Relaxed structures from a DFT study of these cases:
- bis(ethylcyclopentadienyl)ruthenium adsorbed on a full inhibitor layer of ethanol (bound by EtOH → C2H5O* + ½ H2; 6.7 per nm²) on bare TiN(100)
- the reaction [C2H5O]* + Ru(EtCp)2 → EtCp* + [C2H5O]Ru(EtCp) (Ru(EtCp)2 = bis(ethylcyclopentadienyl)ruthenium) at a full inhibitor layer of ethanol (bound by EtOH → C2H5O* + ½ H2; 6.7 per nm²) on bare TiN(100)
- the reaction Ru(EtCp)2 → C14H17Ru* + H* (by C-H scission, on the surface's metal atoms; Ru(EtCp)2 = bis(ethylcyclopentadienyl)ruthenium) at a full inhibitor layer of ethanol (bound by EtOH → C2H5O* + ½ H2; 6.7 per nm²) on bare TiN(100)
- bis(ethylcyclopentadienyl)ruthenium adsorbed on a full inhibitor layer of ethanol (bound by EtOH → C2H5O* + ½ H2; 6.7 per nm²), less one molecule per cell, on bare TiN(100)
- the reaction [C2H5O]* + Ru(EtCp)2 → EtCp* + [C2H5O]Ru(EtCp) (Ru(EtCp)2 = bis(ethylcyclopentadienyl)ruthenium) at a full inhibitor layer of ethanol (bound by EtOH → C2H5O* + ½ H2; 6.7 per nm²), less one molecule per cell, on bare TiN(100)

They can include metastable forms and reference structures, such as a clean host or a free molecule. Learned potentials proposed many of the starting structures, and made any amorphous part.

A slab (C36H73N80O11RuTi80), relaxed in r2SCAN+rVV10 with the first 80 atoms held:
281
Lattice="13.3585 0 0 0 13.3585 0 0 0 30" pbc="T T F"
N 0 0 6
N 6.679 0 6
Ti 4.676 0.668 6
Ti 11.355 0.668 6
N 2.672 1.336 6
N 9.351 1.336 6
Ti 0.668 2.004 6
Ti 7.347 2.004 6
N 5.343 2.672 6
N 12.023 2.672 6
Ti 3.34 3.34 6
Ti 10.019 3.34 6
N 1.336 4.008 6
N 8.015 4.008 6
Ti 6.011 4.676 6
Ti 12.691 4.676 6
N 4.008 5.343 6
N 10.687 5.343 6
Ti 2.004 6.011 6
Ti 8.683 6.011 6
N 0 6.679 6
N 6.679 6.679 6
Ti 4.676 7.347 6
Ti 11.355 7.347 6
N 2.672 8.015 6
N 9.351 8.015 6
Ti 0.668 8.683 6
Ti 7.347 8.683 6
N 5.343 9.351 6
N 12.023 9.351 6
Ti 3.34 10.019 6
Ti 10.019 10.019 6
N 1.336 10.687 6
N 8.015 10.687 6
Ti 6.011 11.355 6
Ti 12.691 11.355 6
N 4.008 12.023 6
N 10.687 12.023 6
Ti 2.004 12.691 6
Ti 8.683 12.691 6
Ti 0 0 8.112
Ti 6.679 0 8.112
N 4.676 0.668 8.112
N 11.355 0.668 8.112
Ti 2.672 1.336 8.112
Ti 9.351 1.336 8.112
N 0.668 2.004 8.112
N 7.347 2.004 8.112
Ti 5.343 2.672 8.112
Ti 12.023 2.672 8.112
N 3.34 3.34 8.112
N 10.019 3.34 8.112
Ti 1.336 4.008 8.112
Ti 8.015 4.008 8.112
N 6.011 4.676 8.112
N 12.691 4.676 8.112
Ti 4.008 5.343 8.112
Ti 10.687 5.343 8.112
N 2.004 6.011 8.112
N 8.683 6.011 8.112
Ti 0 6.679 8.112
Ti 6.679 6.679 8.112
N 4.676 7.347 8.112
N 11.355 7.347 8.112
Ti 2.672 8.015 8.112
Ti 9.351 8.015 8.112
N 0.668 8.683 8.112
N 7.347 8.683 8.112
Ti 5.343 9.351 8.112
Ti 12.023 9.351 8.112
N 3.34 10.019 8.112
N 10.019 10.019 8.112
Ti 1.336 10.687 8.112
Ti 8.015 10.687 8.112
N 6.011 11.355 8.112
N 12.691 11.355 8.112
Ti 4.008 12.023 8.112
Ti 10.687 12.023 8.112
N 2.004 12.691 8.112
N 8.683 12.691 8.112
Ti 4.676 0.641 10.223
Ti 11.358 0.702 10.22
N 9.348 1.332 10.242
Ti 0.669 2.006 10.217
Ti 7.349 2.007 10.231
N 5.346 2.673 10.245
Ti 3.342 3.33 10.222
Ti 10.022 3.365 10.223
N 1.333 4.02 10.235
Ti 12.651 4.641 10.213
Ti 6.022 4.709 10.226
Ti 2.04 6.039 10.215
Ti 8.676 5.976 10.228
N 0.002 6.668 10.234
Ti 4.67 7.319 10.221
Ti 11.352 7.362 10.224
N 9.347 8.007 10.24
Ti 0.667 8.686 10.218
Ti 7.35 8.684 10.23
N 5.345 9.351 10.244
Ti 3.339 10.009 10.222
Ti 10.02 10.028 10.234
N 1.339 10.699 10.23
Ti 12.673 11.318 10.22
Ti 6.017 11.386 10.225
N 10.682 12.034 10.232
Ti 2.043 12.722 10.21
Ti 8.65 12.655 10.22
N 0.003 13.349 10.231
N 6.678 0.006 10.265
N 2.676 1.343 10.256
N 12.019 2.669 10.259
N 8.013 4.001 10.267
N 4.011 5.336 10.266
N 10.684 5.351 10.265
N 6.684 6.684 10.264
N 2.674 8.021 10.257
N 12.02 9.347 10.259
N 8.011 10.679 10.27
N 4.011 12.016 10.266
Ti 13.356 0.019 12.199
Ti 9.356 1.334 12.214
Ti 5.341 2.671 12.218
Ti 1.328 3.992 12.212
Ti 13.355 6.7 12.202
Ti 9.363 8.03 12.219
Ti 5.34 9.347 12.212
Ti 1.331 10.681 12.206
Ti 10.697 12.003 12.236
N 4.673 0.682 12.322
N 11.353 0.66 12.328
N 0.663 2.003 12.292
N 7.348 1.999 12.307
N 3.331 3.33 12.302
N 10.025 3.321 12.31
N 6.021 4.664 12.305
N 12.704 4.674 12.302
N 1.987 6.012 12.321
N 8.685 6.017 12.314
N 4.673 7.359 12.31
N 11.365 7.362 12.316
N 0.662 8.686 12.302
N 7.348 8.684 12.307
N 3.334 10.009 12.31
N 10.029 10.012 12.333
N 6.01 11.342 12.308
N 12.701 11.368 12.333
N 1.986 12.695 12.312
N 8.688 12.694 12.317
Ti 10.71 5.329 12.53
Ti 3.987 5.356 12.523
Ti 3.991 12.033 12.535
Ti 2.666 1.347 12.563
Ti 12.025 2.656 12.599
Ti 8.013 3.997 12.595
Ti 6.7 6.672 12.567
Ti 2.667 8.025 12.56
Ti 12.035 9.357 12.582
Ti 7.998 10.676 12.607
Ti 6.696 13.357 12.582
O 4.015 5.162 14.348
O 6.682 0.103 14.4
O 2.515 1.325 14.383
O 12.089 2.64 14.396
O 8.039 3.91 14.385
O 10.762 5.474 14.354
O 6.647 6.81 14.387
O 2.553 7.976 14.385
O 12.214 9.447 14.416
O 7.985 10.661 14.393
O 3.949 11.885 14.354
H 10.027 11.869 14.376
H 4.487 3.184 14.604
H 11.718 12.461 14.647
H 0.053 4.923 14.835
H 10.544 7.458 14.796
H 4.177 9.908 14.84
H 1.209 3.55 14.943
H 0.843 9.571 14.931
H 10.366 1.05 14.984
H 2.025 6.123 15.046
H 4.867 7.642 14.961
H 6.275 8.732 14.97
H 13.289 11.086 15.031
H 0.666 0.781 15.087
C 4.649 4.163 15.097
H 5.726 4.365 15.113
C 10.736 12.298 15.097
H 1.92 12.869 15.1
H 4.923 0.804 15.172
H 6.29 1.941 15.205
H 9.167 6.41 15.218
C 10.265 6.472 15.202
H 0.756 7.366 15.168
C 5.935 7.709 15.201
C 13.227 10 15.216
C 4.398 10.907 15.248
C 1.736 0.578 15.28
C 6.004 0.887 15.347
C 1.839 7.173 15.288
H 5.486 11.008 15.345
C 0.37 4.067 15.431
C 12.559 3.127 15.621
C 8.601 3.465 15.586
H 9.679 3.665 15.558
C 10.173 0.221 15.681
H 8.467 2.377 15.654
H 8.612 8.469 15.687
H 10.027 9.525 15.715
H 9.088 0.145 15.784
C 8.121 10.544 15.773
H 10.853 11.526 15.857
H 11.741 3.654 16.125
C 9.023 9.381 16.119
H 7.129 10.391 16.224
H 8.508 11.486 16.177
H 12.839 2.279 16.255
H 0.731 4.437 16.395
H 3.011 3.856 16.458
C 4.079 4.063 16.498
H 2.639 10.915 16.491
H 7.926 5.23 16.609
C 10.839 6.344 16.601
H 11.93 6.385 16.564
C 3.72 11.039 16.598
C 2.082 0.929 16.714
C 6.142 7.422 16.676
C 2.265 7.452 16.714
C 12.961 9.748 16.689
C 6.341 0.457 16.764
C 7.948 4.153 16.773
H 3.321 7.208 16.838
H 3.163 0.86 16.854
H 6.921 3.811 16.915
H 5.78 6.423 16.922
H 12.903 8.677 16.89
H 6.113 12.757 16.907
H 7.398 0.61 16.995
C 10.801 0.574 16.992
H 1.766 1.943 16.966
H 4.562 3.25 17.046
H 7.194 7.481 16.955
H 2.122 8.503 16.969
H 12.022 10.209 16.997
H 3.911 12.018 17.039
H 12.675 12.702 17.015
H 4.231 4.991 17.052
H 10.545 5.399 17.062
H 10.485 7.16 17.235
H 9.084 9.25 17.202
H 5.587 8.148 17.278
H 0.402 10.173 17.302
H 4.085 10.269 17.283
H 1.6 0.236 17.405
H 1.686 6.843 17.413
C 12.059 0.096 17.486
H 5.752 1.036 17.482
H 8.503 3.96 17.694
H 9.405 2.099 17.836
C 10.333 1.557 17.921
H 8.193 11.363 18.372
C 12.37 0.792 18.695
H 10.575 10.11 18.727
C 11.3 1.701 18.963
Ru 10.533 13.03 18.988
C 8.918 11.567 19.146
H 13.253 0.655 19.301
C 10.171 10.905 19.335
H 6.974 0.068 19.457
H 11.229 2.367 19.811
H 8.443 1.986 20.122
C 8.759 12.55 20.174
C 7.544 0.038 20.389
C 10.795 11.474 20.486
C 7.837 1.457 20.86
H 11.756 11.194 20.89
H 6.911 2.015 21.014
C 9.928 12.486 21.001
H 6.899 12.897 21.124
H 8.385 1.46 21.804
H 10.127 13.105 21.863

A slab (C36H73N80O11RuTi80), relaxed in r2SCAN+rVV10 with the first 80 atoms held:
281
Lattice="13.3585 0 0 0 13.3585 0 0 0 30" pbc="T T F"
N 0 0 6
N 6.679 0 6
Ti 4.676 0.668 6
Ti 11.355 0.668 6
N 2.672 1.336 6
N 9.351 1.336 6
Ti 0.668 2.004 6
Ti 7.347 2.004 6
N 5.343 2.672 6
N 12.023 2.672 6
Ti 3.34 3.34 6
Ti 10.019 3.34 6
N 1.336 4.008 6
N 8.015 4.008 6
Ti 6.011 4.676 6
Ti 12.691 4.676 6
N 4.008 5.343 6
N 10.687 5.343 6
Ti 2.004 6.011 6
Ti 8.683 6.011 6
N 0 6.679 6
N 6.679 6.679 6
Ti 4.676 7.347 6
Ti 11.355 7.347 6
N 2.672 8.015 6
N 9.351 8.015 6
Ti 0.668 8.683 6
Ti 7.347 8.683 6
N 5.343 9.351 6
N 12.023 9.351 6
Ti 3.34 10.019 6
Ti 10.019 10.019 6
N 1.336 10.687 6
N 8.015 10.687 6
Ti 6.011 11.355 6
Ti 12.691 11.355 6
N 4.008 12.023 6
N 10.687 12.023 6
Ti 2.004 12.691 6
Ti 8.683 12.691 6
Ti 0 0 8.112
Ti 6.679 0 8.112
N 4.676 0.668 8.112
N 11.355 0.668 8.112
Ti 2.672 1.336 8.112
Ti 9.351 1.336 8.112
N 0.668 2.004 8.112
N 7.347 2.004 8.112
Ti 5.343 2.672 8.112
Ti 12.023 2.672 8.112
N 3.34 3.34 8.112
N 10.019 3.34 8.112
Ti 1.336 4.008 8.112
Ti 8.015 4.008 8.112
N 6.011 4.676 8.112
N 12.691 4.676 8.112
Ti 4.008 5.343 8.112
Ti 10.687 5.343 8.112
N 2.004 6.011 8.112
N 8.683 6.011 8.112
Ti 0 6.679 8.112
Ti 6.679 6.679 8.112
N 4.676 7.347 8.112
N 11.355 7.347 8.112
Ti 2.672 8.015 8.112
Ti 9.351 8.015 8.112
N 0.668 8.683 8.112
N 7.347 8.683 8.112
Ti 5.343 9.351 8.112
Ti 12.023 9.351 8.112
N 3.34 10.019 8.112
N 10.019 10.019 8.112
Ti 1.336 10.687 8.112
Ti 8.015 10.687 8.112
N 6.011 11.355 8.112
N 12.691 11.355 8.112
Ti 4.008 12.023 8.112
Ti 10.687 12.023 8.112
N 2.004 12.691 8.112
N 8.683 12.691 8.112
Ti 4.678 0.635 10.222
Ti 11.363 0.712 10.218
N 9.351 1.333 10.244
Ti 0.673 2.004 10.223
Ti 7.355 2.006 10.227
N 5.348 2.671 10.243
Ti 3.341 3.332 10.222
Ti 10.026 3.367 10.225
N 1.334 4.021 10.238
Ti 12.651 4.641 10.218
Ti 6.02 4.711 10.219
Ti 2.04 6.041 10.22
Ti 8.681 5.978 10.223
N 0.002 6.669 10.236
Ti 4.66 7.321 10.224
Ti 11.355 7.361 10.222
N 9.346 8.007 10.234
Ti 0.669 8.686 10.227
Ti 7.345 8.683 10.219
N 5.341 9.35 10.242
Ti 3.333 10.009 10.233
Ti 10.017 10.023 10.219
N 1.339 10.699 10.234
Ti 12.682 11.32 10.213
Ti 6.015 11.384 10.22
N 10.683 12.035 10.237
Ti 2.044 12.719 10.218
Ti 8.645 12.657 10.21
N 0.005 13.35 10.239
N 6.68 0.006 10.263
N 2.679 1.34 10.259
N 12.022 2.67 10.265
N 8.015 4.002 10.263
N 4.011 5.336 10.267
N 10.685 5.352 10.266
N 6.681 6.684 10.262
N 2.671 8.021 10.262
N 12.02 9.348 10.255
N 8.01 10.679 10.259
N 4.009 12.015 10.27
Ti 13.352 0.016 12.212
Ti 9.362 1.335 12.216
Ti 5.348 2.664 12.209
Ti 1.335 3.996 12.216
Ti 13.353 6.704 12.204
Ti 9.359 8.027 12.21
Ti 5.334 9.347 12.21
Ti 1.325 10.678 12.213
Ti 10.688 12.011 12.21
N 4.682 0.672 12.319
N 0.672 2.003 12.302
N 7.352 1.999 12.301
N 3.342 3.334 12.295
N 10.029 3.323 12.311
N 6.024 4.664 12.301
N 12.699 4.681 12.31
N 1.987 6.012 12.331
N 8.683 6.02 12.307
N 4.667 7.36 12.307
N 11.36 7.361 12.309
N 0.657 8.689 12.323
N 7.344 8.685 12.284
N 3.331 10.006 12.324
N 10.022 10.021 12.319
N 6.01 11.341 12.288
N 12.692 11.374 12.336
N 1.985 12.69 12.327
N 8.7 12.688 12.325
N 11.353 0.656 12.351
Ti 4.001 5.342 12.536
Ti 10.707 5.342 12.546
Ti 6.698 6.681 12.545
Ti 2.678 1.346 12.568
Ti 12.031 2.666 12.606
Ti 8.009 4.007 12.556
Ti 2.663 8.009 12.628
Ti 12.005 9.371 12.561
Ti 7.998 10.665 12.587
Ti 4.011 12.026 12.566
Ti 6.703 13.35 12.563
O 4.082 5.156 14.346
O 6.696 0.099 14.377
O 2.634 1.404 14.372
O 12.134 2.684 14.41
O 8.047 3.89 14.363
O 10.696 5.499 14.37
O 6.668 6.861 14.358
O 2.606 7.958 14.436
O 12.026 9.362 14.395
O 7.931 10.611 14.365
O 3.949 11.879 14.377
H 0.086 5.039 14.778
H 6.082 8.786 14.789
H 1.251 3.676 14.875
H 4.279 3.229 14.99
H 5.772 4.219 14.999
H 10.23 7.41 14.959
H 6.198 1.943 15.099
H 12.699 7.555 15.075
H 0.514 8.879 15.103
H 3.654 9.976 15.075
H 4.937 0.698 15.216
H 8.565 2.073 15.154
C 4.693 4.228 15.204
H 8.945 6.197 15.168
C 6.025 7.762 15.211
H 10.131 13.267 15.172
C 6.013 0.88 15.32
H 9.779 3.36 15.289
C 10.027 6.362 15.253
H 4.966 7.488 15.274
C 12.821 8.634 15.288
C 3.418 11.013 15.338
H 2.313 11.085 15.326
H 0.88 1.174 15.372
C 8.704 3.151 15.352
C 0.415 4.188 15.374
H 10.255 10.534 15.403
H 12.634 13.27 15.369
C 1.946 0.947 15.499
C 12.611 3.24 15.6
H 2.922 6.324 15.59
H 1.275 6.93 15.602
C 2.327 7.235 15.609
H 2.042 13.215 15.561
C 8.176 10.986 15.684
H 8.205 12.078 15.732
H 11.935 11.779 15.95
C 10.643 0.152 16.108
H 11.793 3.785 16.085
C 9.476 10.377 16.15
H 10.732 1.238 16.15
C 12.01 12.847 16.171
H 12.912 2.428 16.275
H 0.795 4.564 16.327
H 9.379 9.297 16.281
H 7.335 10.653 16.309
H 7.716 8.092 16.503
C 6.678 7.766 16.58
C 6.475 0.571 16.732
H 2.342 2.684 16.706
C 8.157 3.499 16.724
C 4.453 4.571 16.663
C 10.497 6.14 16.679
C 12.46 8.909 16.734
C 3.947 11.347 16.719
H 7.544 0.765 16.846
C 2.471 1.603 16.758
H 7.114 3.198 16.815
H 11.572 6.305 16.765
H 5.024 11.175 16.751
H 3.536 1.398 16.881
H 3.387 4.584 16.897
H 8.209 4.576 16.886
H 4.869 5.551 16.904
C 2.617 8.04 16.86
H 3.671 8.315 16.915
H 11.421 8.653 16.93
H 2.022 8.955 16.894
H 10.009 13.18 16.935
H 10.282 5.12 16.999
H 6.669 6.763 17.01
H 12.6 9.961 16.988
H 3.756 12.392 16.97
H 6.286 12.886 16.98
H 9.809 10.82 17.089
H 4.927 3.827 17.308
H 6.153 8.443 17.26
H 9.984 6.821 17.364
H 13.089 8.312 17.398
H 5.937 1.196 17.451
H 8.728 2.996 17.51
H 3.476 10.719 17.478
H 0.882 11.396 17.48
C 12.718 13.04 17.476
H 1.939 1.23 17.633
H 2.375 7.442 17.743
C 0.461 12.264 17.966
H 11.761 1.519 18.329
C 12.512 0.747 18.41
H 8.753 12.052 18.576
H 10.475 9.955 18.786
H 9.594 0.972 19.244
C 0.935 12.852 19.179
H 7.835 0.839 19.412
C 0.122 0.637 19.455
Ru 12.248 12.216 19.488
C 10.819 10.553 19.614
C 8.896 12.322 19.627
C 8.791 0.474 19.79
H 1.765 12.502 19.773
C 10.186 11.737 20.113
H 8.073 11.841 20.172
H 0.227 1.303 20.298
H 12.639 9.437 20.291
C 11.962 10.268 20.419
H 8.868 0.768 20.838
C 10.954 12.177 21.239
C 12.044 11.274 21.43
H 10.747 13.046 21.845
H 12.798 11.343 22.199
